Relaxed surfaces of InTlF6 (R-3)

Miller indices refer to the conventional cell with roughly a = 5.3 Å, c = 14.8 Å. A slab's termination, or an adsorbate's site, needn't be the most stable one. Unless it was free, the lattice is the bulk crystal's, which may come from another functional.

A (01-12) slab (36 F, 6 In and 6 Tl atoms), relaxed in r2SCAN+rVV10:
48
Lattice="5.8814 0 0 0 10.4588 0 0 0 25.9576" pbc="T T F"
F 2.546 3.979 7.806
F 5.723 9.265 7.797
F 2.465 1.245 8.302
F 5.468 1.458 8.406
F 0.187 6.674 8.41
F 3.108 6.449 8.571
In 0.97 0.041 9.103
Tl 3.865 2.742 9.069
F 5.58 4.117 9.138
In 1.469 5.233 9.124
Tl 4.453 8.027 9.101
F 2.511 9.076 9.119
F 5.407 9.572 10.296
F 2.493 3.856 10.351
F 1.641 0.802 10.917
F 4.518 1.978 10.984
F 1.342 6.153 10.978
F 4.441 7.048 11.042
F 3.647 9.51 12.34
F 0.701 3.492 12.417
F 0.747 8.666 12.461
F 3.825 4.441 12.594
In 4.772 2.632 12.94
Tl 1.852 5.254 12.909
In 4.772 7.861 12.94
Tl 1.811 0.009 12.971
F 5.72 0.822 13.286
F 2.916 7.056 13.419
F 2.962 1.771 13.463
F 0.016 6.212 13.54
F 5.103 8.674 14.838
F 5.026 3.285 14.896
F 2.321 9.569 14.902
F 2.022 4.461 14.963
F 1.17 1.407 15.528
F 4.137 6.15 15.583
F 3.964 1.146 16.741
In 2.194 0.03 16.755
Tl 5.68 2.521 16.811
In 2.693 5.222 16.776
F 1.152 6.646 16.761
Tl 5.092 7.695 16.778
F 0.555 9.273 17.308
F 4.077 3.805 17.474
F 3.476 9.048 17.469
F 1.198 4.018 17.578
F 1.117 1.284 18.074
F 3.821 6.457 18.083

A (10-10) slab (42 F, 7 In and 7 Tl atoms), relaxed in r2SCAN+rVV10:
56
Lattice="5.2294 0 0 0 15.1418 0 0 0 23.5393" pbc="T T F"
F 4.209 13.196 5.829
F 1.111 5.731 6.085
F 1.05 2.797 7.204
F 3.986 10.198 7.339
F 3.581 3.923 7.418
In 0.207 4.752 7.472
Tl 4.84 12.276 7.466
F 1.613 11.502 7.63
F 4.635 6.366 8.56
F 0.414 14.01 8.579
F 4.125 1.284 8.824
Tl 2.475 2.638 8.816
F 1.123 8.824 8.781
In 2.64 10.195 8.912
F 1.076 4.282 9.288
F 4.035 11.743 9.391
F 1.495 1.228 10.096
F 3.646 8.889 10.143
Tl 0.098 7.533 10.241
In 5.059 15.134 10.218
F 3.28 14.088 10.307
F 3.494 3.776 10.373
F 1.965 6.471 10.389
F 1.653 11.189 10.452
F 0.799 13.819 11.482
F 4.354 6.203 11.631
F 4.398 1.264 11.722
In 2.615 5.047 11.77
F 0.832 8.831 11.817
Tl 2.615 12.618 11.77
F 0.876 3.892 11.909
F 4.43 11.417 12.058
F 3.576 14.047 13.088
F 3.265 3.624 13.15
F 1.736 6.319 13.166
F 1.95 11.149 13.233
Tl 5.132 2.562 13.298
In 0.17 10.103 13.321
F 1.583 1.205 13.396
F 3.734 8.866 13.443
F 1.194 13.493 14.149
F 4.153 5.812 14.252
In 2.589 15.041 14.627
Tl 2.754 7.457 14.723
F 1.104 8.811 14.715
F 4.107 1.271 14.758
F 0.594 3.729 14.979
F 4.816 11.226 14.961
F 3.617 13.735 15.91
In 5.023 5.342 16.067
F 1.649 6.172 16.121
Tl 0.389 12.96 16.073
F 1.244 15.039 16.201
F 4.18 7.297 16.335
F 4.119 4.364 17.454
F 1.021 12.04 17.71

A (0001) slab (48 F, 8 In and 8 Tl atoms), relaxed in r2SCAN+rVV10 with the first 18 atoms held:
64
Lattice="5.2294 0 0 0 9.0576 0 0 0 34.5891" pbc="T T F"
Tl 0 0 14.771
Tl 2.615 4.529 14.771
F 3.461 0.038 16.064
F 0.917 1.512 16.064
F 3.466 2.978 16.064
F 0.847 4.567 16.064
F 3.532 6.041 16.064
F 0.851 7.507 16.064
In 2.615 1.51 17.295
In 0 6.038 17.295
F 1.764 0.041 18.525
F 4.312 1.507 18.525
F 1.768 2.981 18.525
F 4.379 4.57 18.525
F 1.697 6.036 18.525
F 4.383 7.51 18.525
Tl 0 3.019 19.818
Tl 2.615 7.548 19.818
F 0.776 3.682 8.413
F 1.522 0.776 8.729
F 3.41 4.452 8.724
F 4.319 7.618 8.726
F 4.088 1.633 8.948
F 1.562 6.515 9.009
Tl 5.042 5.583 9.359
Tl 2.288 2.709 9.467
In 5.149 0.063 9.803
F 0.872 4.322 10.985
F 3.514 0.011 11.119
F 0.803 1.639 11.056
F 3.704 6.119 11.088
F 0.862 7.821 11.151
F 3.441 3.08 11.256
In 2.649 7.509 12.206
In 5.193 3.077 12.372
F 1.826 5.982 13.358
F 4.4 1.569 13.527
F 1.673 3.017 13.541
F 4.26 7.582 13.532
F 1.754 8.908 13.507
F 4.425 4.541 13.59
F 3.419 3.007 20.999
F 0.942 4.531 21.049
F 3.445 5.979 21.062
F 0.861 7.698 21.083
F 3.584 9.024 21.058
F 0.789 1.566 21.231
In 2.651 4.471 22.217
In 5.195 0.039 22.383
F 4.403 4.468 23.333
F 1.753 8.784 23.438
F 4.14 1.429 23.501
F 1.812 5.909 23.533
F 4.33 7.537 23.471
F 1.742 3.226 23.604
In 2.695 7.485 24.786
Tl 0.327 4.839 25.122
Tl 2.803 1.965 25.23
F 1.053 1.033 25.58
F 3.756 5.915 25.641
F 4.434 3.096 25.865
F 1.093 6.772 25.861
F 3.525 8.987 25.864
F 1.839 3.866 26.176
